Relaxed structures from a DFT study of the etch step (*Si)2(*SiH)CH + HCl(g) → (*Si)(*SiH)CH2 + *SiCl (HCl breaking the C-Si back bond; C in place of the reacting Si atom) on Si(100)-(2×1), with one H on each dimer atom

They can include metastable forms, forms that only their symmetry keeps from distorting, and reference structures, such as a clean host or a free molecule. Many lattices were held, and may come from another functional. Learned potentials proposed many of the starting structures, and made any amorphous part.

A slab (1 C, 1 Cl, 25 H and 55 Si atoms), relaxed in r2SCAN+rVV10 with the first 32 atoms held:
82
Lattice="10.8715 0 0 0 10.8715 0 0 0 25" pbc="T T F"
H 0.806 0.806 6.005
H 6.239 0.804 6
H 1.912 1.912 6.005
H 7.35 1.914 6
H 3.524 3.524 6.005
H 8.957 3.522 6
H 4.63 4.63 6.005
H 10.068 4.632 6
H 0.804 6.239 6
H 6.242 6.242 6.005
H 7.348 7.348 6.005
H 1.914 7.35 6
H 3.522 8.957 6
H 8.959 8.959 6.005
H 4.632 10.068 6
H 10.066 10.066 6.005
Si 0 0 6.928
Si 5.436 0 6.928
Si 2.718 2.718 6.928
Si 8.154 2.718 6.928
Si 0 5.436 6.928
Si 5.436 5.436 6.928
Si 2.718 8.154 6.928
Si 8.154 8.154 6.928
Si 4.077 1.359 8.287
Si 9.513 1.359 8.287
Si 1.359 4.077 8.287
Si 6.795 4.077 8.287
Si 4.077 6.795 8.287
Si 9.513 6.795 8.287
Si 1.359 9.513 8.287
Si 6.795 9.513 8.287
Si 8.134 0.019 9.644
Si 5.473 2.68 9.624
Si 10.834 2.749 9.643
Si 2.689 5.463 9.635
Si 0.012 8.141 9.641
Si 5.407 8.19 9.644
Si 8.192 5.41 9.652
Si 2.744 10.834 9.651
Si 1.334 1.346 10.89
Si 4.089 4.064 10.865
Si 6.813 6.82 10.894
Si 9.505 9.515 10.934
Si 6.801 1.354 11.082
Si 9.528 4.086 11.126
Si 1.344 6.806 11.07
Si 4.071 9.498 11.123
Si 10.869 0.006 12.241
Si 2.715 2.704 12.154
Si 5.451 5.437 12.15
Si 8.151 8.151 12.254
Si 5.437 0.019 12.498
Si 8.132 2.724 12.499
Si 0.051 5.451 12.527
Si 2.705 8.097 12.517
Si 9.613 1.326 13.733
Si 3.984 1.49 13.698
Si 1.672 4.107 13.699
Si 6.666 4.18 13.703
Si 4.054 6.484 13.694
Si 6.822 9.403 13.74
Si 1.279 9.585 13.732
Si 9.439 6.872 13.758
C 3.254 4.903 14.531
Si 4.643 3.514 14.763
Si 2.231 0.518 14.918
Si 0.612 2.293 14.888
Si 7.617 5.937 14.937
Si 5.834 7.553 14.918
Si 8.639 10.383 14.942
Si 10.344 8.691 14.956
H 2.973 5.183 15.557
H 4.811 3.342 16.235
H 2.617 0.171 16.317
H 0.221 2.611 16.308
H 7.957 5.535 16.333
H 5.476 7.942 16.316
H 8.267 10.761 16.337
H 10.718 8.368 16.363
H 0.339 4.301 16.796
Cl 0.435 5.579 16.959

A slab (1 C, 1 Cl, 25 H and 55 Si atoms), relaxed in r2SCAN+rVV10 with the first 32 atoms held:
82
Lattice="10.8715 0 0 0 10.8715 0 0 0 25" pbc="T T F"
H 0.806 0.806 6.005
H 6.239 0.804 6
H 1.912 1.912 6.005
H 7.35 1.914 6
H 3.524 3.524 6.005
H 8.957 3.522 6
H 4.63 4.63 6.005
H 10.068 4.632 6
H 0.804 6.239 6
H 6.242 6.242 6.005
H 7.348 7.348 6.005
H 1.914 7.35 6
H 3.522 8.957 6
H 8.959 8.959 6.005
H 4.632 10.068 6
H 10.066 10.066 6.005
Si 0 0 6.928
Si 5.436 0 6.928
Si 2.718 2.718 6.928
Si 8.154 2.718 6.928
Si 0 5.436 6.928
Si 5.436 5.436 6.928
Si 2.718 8.154 6.928
Si 8.154 8.154 6.928
Si 4.077 1.359 8.287
Si 9.513 1.359 8.287
Si 1.359 4.077 8.287
Si 6.795 4.077 8.287
Si 4.077 6.795 8.287
Si 9.513 6.795 8.287
Si 1.359 9.513 8.287
Si 6.795 9.513 8.287
Si 8.132 0.022 9.637
Si 0.003 2.723 9.627
Si 5.444 2.692 9.65
Si 8.155 5.425 9.596
Si 2.705 5.454 9.641
Si 0.039 8.117 9.642
Si 5.393 8.199 9.645
Si 2.741 10.856 9.7
Si 4.083 4.094 10.941
Si 6.815 6.833 10.868
Si 9.537 9.519 10.891
Si 1.387 1.427 11
Si 9.466 4.044 10.961
Si 6.769 1.333 11.074
Si 1.378 6.773 11.091
Si 4.055 9.465 11.166
Si 5.554 5.41 12.17
Si 8.131 8.208 12.198
Si 0.066 10.818 12.219
Si 10.728 5.447 12.329
Si 8.213 2.656 12.4
Si 2.692 2.881 12.382
Si 5.387 0.041 12.527
Si 2.773 7.988 12.613
Si 6.906 4.155 13.622
Si 9.443 6.929 13.637
Si 9.559 1.166 13.651
Si 6.832 9.437 13.719
Si 1.35 9.555 13.747
Si 4.022 1.571 13.806
Si 0.996 4 13.763
Si 4.33 6.473 13.826
H 3.041 4.545 14.727
Si 0.387 2.075 14.944
Si 5.137 3.394 14.9
Si 7.757 5.945 14.899
Si 6.025 7.609 14.946
Si 10.378 8.663 14.915
Si 8.635 10.315 14.921
Si 2.227 0.528 14.952
C 4.018 4.948 14.974
Cl 1.004 5.386 15.418
H 3.925 5.277 16.015
H 10.834 2.456 16.321
H 5.525 3.025 16.292
H 8.179 5.526 16.267
H 10.693 8.234 16.308
H 8.29 10.755 16.305
H 2.554 0.17 16.364
H 5.658 7.958 16.351

A slab (1 C, 1 Cl, 25 H and 55 Si atoms), relaxed in r2SCAN+rVV10 with the first 32 atoms held:
82
Lattice="10.8715 0 0 0 10.8715 0 0 0 25" pbc="T T F"
H 0.806 0.806 6.005
H 6.239 0.804 6
H 1.912 1.912 6.005
H 7.35 1.914 6
H 3.524 3.524 6.005
H 8.957 3.522 6
H 4.63 4.63 6.005
H 10.068 4.632 6
H 0.804 6.239 6
H 6.242 6.242 6.005
H 7.348 7.348 6.005
H 1.914 7.35 6
H 3.522 8.957 6
H 8.959 8.959 6.005
H 4.632 10.068 6
H 10.066 10.066 6.005
Si 0 0 6.928
Si 5.436 0 6.928
Si 2.718 2.718 6.928
Si 8.154 2.718 6.928
Si 0 5.436 6.928
Si 5.436 5.436 6.928
Si 2.718 8.154 6.928
Si 8.154 8.154 6.928
Si 4.077 1.359 8.287
Si 9.513 1.359 8.287
Si 1.359 4.077 8.287
Si 6.795 4.077 8.287
Si 4.077 6.795 8.287
Si 9.513 6.795 8.287
Si 1.359 9.513 8.287
Si 6.795 9.513 8.287
Si 8.134 0.019 9.644
Si 5.473 2.68 9.624
Si 10.834 2.749 9.643
Si 2.689 5.464 9.635
Si 0.012 8.141 9.64
Si 5.408 8.19 9.644
Si 8.192 5.41 9.651
Si 2.745 10.833 9.651
Si 1.335 1.346 10.89
Si 4.089 4.064 10.865
Si 6.813 6.82 10.893
Si 9.505 9.515 10.934
Si 6.802 1.354 11.082
Si 9.528 4.085 11.125
Si 1.344 6.806 11.069
Si 4.071 9.497 11.123
Si 5.451 5.438 12.15
Si -0.001 0.005 12.241
Si 2.715 2.705 12.153
Si 8.152 8.151 12.254
Si 5.437 0.018 12.498
Si 8.132 2.724 12.499
Si 0.052 5.45 12.524
Si 2.706 8.096 12.517
Si 9.612 1.325 13.732
Si 3.984 1.489 13.696
Si 1.673 4.108 13.698
Si 6.667 4.18 13.701
Si 4.054 6.485 13.694
Si 6.823 9.402 13.742
Si 1.28 9.584 13.732
Si 9.44 6.871 13.756
C 3.256 4.903 14.531
Si 4.645 3.513 14.761
Si 2.231 0.519 14.917
Si 0.612 2.293 14.886
Si 7.617 5.936 14.935
Si 5.835 7.553 14.919
Si 8.641 10.383 14.944
Si 10.345 8.69 14.956
H 2.975 5.181 15.558
H 4.814 3.338 16.233
H 2.613 0.177 16.319
H 0.224 2.607 16.309
H 7.96 5.534 16.331
H 5.477 7.939 16.317
H 8.272 10.757 16.341
H 10.716 8.364 16.362
H 0.39 4.305 16.798
Cl 0.499 5.582 16.96

A slab (1 C, 1 Cl, 25 H and 55 Si atoms), relaxed in r2SCAN+rVV10 with the first 32 atoms held:
82
Lattice="10.8715 0 0 0 10.8715 0 0 0 25" pbc="T T F"
H 0.806 0.806 6.005
H 6.239 0.804 6
H 1.912 1.912 6.005
H 7.35 1.914 6
H 3.524 3.524 6.005
H 8.957 3.522 6
H 4.63 4.63 6.005
H 10.068 4.632 6
H 0.804 6.239 6
H 6.242 6.242 6.005
H 7.348 7.348 6.005
H 1.914 7.35 6
H 3.522 8.957 6
H 8.959 8.959 6.005
H 4.632 10.068 6
H 10.066 10.066 6.005
Si 0 0 6.928
Si 5.436 0 6.928
Si 2.718 2.718 6.928
Si 8.154 2.718 6.928
Si 0 5.436 6.928
Si 5.436 5.436 6.928
Si 2.718 8.154 6.928
Si 8.154 8.154 6.928
Si 4.077 1.359 8.287
Si 9.513 1.359 8.287
Si 1.359 4.077 8.287
Si 6.795 4.077 8.287
Si 4.077 6.795 8.287
Si 9.513 6.795 8.287
Si 1.359 9.513 8.287
Si 6.795 9.513 8.287
Si 8.134 0.02 9.644
Si 5.473 2.679 9.625
Si 10.835 2.747 9.643
Si 2.689 5.465 9.635
Si 0.012 8.141 9.64
Si 5.406 8.191 9.643
Si 8.193 5.409 9.651
Si 2.745 10.834 9.652
Si 1.334 1.343 10.892
Si 4.088 4.064 10.865
Si 6.812 6.821 10.89
Si 9.507 9.517 10.934
Si 6.8 1.353 11.083
Si 9.528 4.082 11.124
Si 1.346 6.809 11.069
Si 4.072 9.498 11.124
Si 5.45 5.44 12.148
Si 10.87 0.005 12.246
Si 2.712 2.706 12.152
Si 8.147 8.155 12.249
Si 5.437 0.018 12.503
Si 8.137 2.715 12.501
Si 0.054 5.447 12.519
Si 2.706 8.102 12.519
Si 9.624 1.327 13.742
Si 3.972 1.484 13.697
Si 1.666 4.101 13.7
Si 6.674 4.182 13.695
Si 4.056 6.488 13.693
Si 9.438 6.872 13.738
Si 6.828 9.405 13.747
Si 1.283 9.591 13.74
C 3.252 4.907 14.528
Si 4.642 3.517 14.733
Si 2.214 0.537 14.933
Si 0.595 2.319 14.925
Si 7.623 5.938 14.93
Si 5.838 7.553 14.92
Si 10.351 8.675 14.954
Si 8.651 10.378 14.951
H 2.976 5.18 15.559
H 4.833 3.338 16.213
H 2.621 0.182 16.325
H 0.19 2.663 16.319
H 7.975 5.532 16.322
H 5.481 7.933 16.32
H 10.725 8.3 16.35
H 8.281 10.749 16.349
H 3.57 3.659 17.483
Cl 2.559 4.119 18.136

A slab (1 C, 1 Cl, 25 H and 55 Si atoms), relaxed in r2SCAN+rVV10 with the first 32 atoms held:
82
Lattice="10.8715 0 0 0 10.8715 0 0 0 25" pbc="T T F"
H 0.806 0.806 6.005
H 6.239 0.804 6
H 1.912 1.912 6.005
H 7.35 1.914 6
H 3.524 3.524 6.005
H 8.957 3.522 6
H 4.63 4.63 6.005
H 10.068 4.632 6
H 0.804 6.239 6
H 6.242 6.242 6.005
H 7.348 7.348 6.005
H 1.914 7.35 6
H 3.522 8.957 6
H 8.959 8.959 6.005
H 4.632 10.068 6
H 10.066 10.066 6.005
Si 0 0 6.928
Si 5.436 0 6.928
Si 2.718 2.718 6.928
Si 8.154 2.718 6.928
Si 0 5.436 6.928
Si 5.436 5.436 6.928
Si 2.718 8.154 6.928
Si 8.154 8.154 6.928
Si 4.077 1.359 8.287
Si 9.513 1.359 8.287
Si 1.359 4.077 8.287
Si 6.795 4.077 8.287
Si 4.077 6.795 8.287
Si 9.513 6.795 8.287
Si 1.359 9.513 8.287
Si 6.795 9.513 8.287
Si 8.134 0.02 9.644
Si 5.474 2.679 9.625
Si 10.835 2.747 9.643
Si 2.689 5.464 9.635
Si 0.012 8.141 9.641
Si 5.406 8.191 9.643
Si 8.193 5.409 9.651
Si 2.745 10.834 9.651
Si 1.334 1.343 10.892
Si 4.089 4.063 10.864
Si 6.812 6.82 10.89
Si 9.507 9.517 10.935
Si 6.801 1.353 11.084
Si 9.528 4.082 11.124
Si 1.346 6.809 11.069
Si 4.072 9.498 11.124
Si 5.45 5.44 12.147
Si 10.87 0.005 12.246
Si 2.713 2.706 12.152
Si 8.147 8.155 12.248
Si 5.437 0.019 12.504
Si 8.137 2.716 12.501
Si 0.054 5.447 12.519
Si 2.706 8.102 12.519
Si 9.624 1.327 13.743
Si 3.972 1.485 13.698
Si 1.665 4.101 13.698
Si 6.672 4.181 13.695
Si 4.055 6.488 13.692
Si 9.438 6.871 13.738
Si 6.828 9.404 13.747
Si 1.283 9.59 13.74
C 3.25 4.907 14.526
Si 4.641 3.518 14.735
Si 2.214 0.537 14.932
Si 0.596 2.319 14.925
Si 7.622 5.937 14.929
Si 5.838 7.552 14.919
Si 10.352 8.674 14.954
Si 8.652 10.377 14.951
H 2.974 5.182 15.555
H 4.829 3.34 16.214
H 2.619 0.183 16.325
H 0.197 2.665 16.32
H 7.974 5.532 16.322
H 5.481 7.933 16.319
H 10.726 8.298 16.349
H 8.281 10.747 16.349
H 3.558 3.716 17.51
Cl 2.584 4.24 18.17

A slab (1 C, 1 Cl, 25 H and 55 Si atoms), relaxed in r2SCAN+rVV10 with the first 32 atoms held:
82
Lattice="10.8715 0 0 0 10.8715 0 0 0 25" pbc="T T F"
H 0.806 0.806 6.006
H 6.239 0.804 6
H 1.912 1.912 6.006
H 7.35 1.914 6
H 3.524 3.524 6.006
H 8.957 3.522 6
H 4.63 4.63 6.006
H 10.068 4.632 6
H 0.804 6.239 6
H 6.242 6.242 6.006
H 7.348 7.348 6.006
H 1.914 7.35 6
H 3.522 8.957 6
H 8.959 8.959 6.006
H 4.632 10.068 6
H 10.066 10.066 6.006
Si 0 0 6.928
Si 5.436 0 6.928
Si 2.718 2.718 6.928
Si 8.154 2.718 6.928
Si 0 5.436 6.928
Si 5.436 5.436 6.928
Si 2.718 8.154 6.928
Si 8.154 8.154 6.928
Si 4.077 1.359 8.287
Si 9.513 1.359 8.287
Si 1.359 4.077 8.287
Si 6.795 4.077 8.287
Si 4.077 6.795 8.287
Si 9.513 6.795 8.287
Si 1.359 9.513 8.287
Si 6.795 9.513 8.287
Si 8.134 0.021 9.637
Si 0.003 2.725 9.628
Si 5.448 2.691 9.644
Si 8.15 5.429 9.601
Si 2.704 5.456 9.64
Si 0.041 8.117 9.642
Si 5.395 8.198 9.649
Si 2.742 10.855 9.705
Si 4.093 4.098 10.931
Si 6.809 6.832 10.884
Si 9.542 9.523 10.891
Si 1.391 1.434 11.003
Si 9.465 4.044 10.96
Si 6.772 1.336 11.072
Si 1.377 6.774 11.092
Si 4.056 9.458 11.175
Si 5.54 5.407 12.189
Si 8.139 8.211 12.199
Si 0.068 10.826 12.224
Si 10.732 5.441 12.328
Si 8.212 2.659 12.403
Si 2.715 2.889 12.377
Si 5.391 0.044 12.525
Si 2.768 7.978 12.63
Si 6.896 4.146 13.629
Si 9.447 6.925 13.639
Si 9.569 1.179 13.66
Si 1.049 4.016 13.747
Si 6.849 9.454 13.716
Si 4.02 1.567 13.804
Si 1.348 9.556 13.752
Si 4.315 6.451 13.864
Si 0.407 2.102 14.936
Si 5.139 3.359 14.919
Si 7.749 5.948 14.893
Si 6.028 7.627 14.923
Si 10.379 8.663 14.92
Si 8.646 10.327 14.931
Si 2.226 0.531 14.955
C 4.162 4.991 15.161
H 3.142 4.752 15.436
Cl 1.067 5.436 15.366
H 4.588 5.405 16.087
H 10.86 2.496 16.312
H 5.569 2.913 16.277
H 8.165 5.535 16.266
H 5.658 7.962 16.332
H 10.697 8.232 16.312
H 8.291 10.757 16.315
H 2.556 0.177 16.367
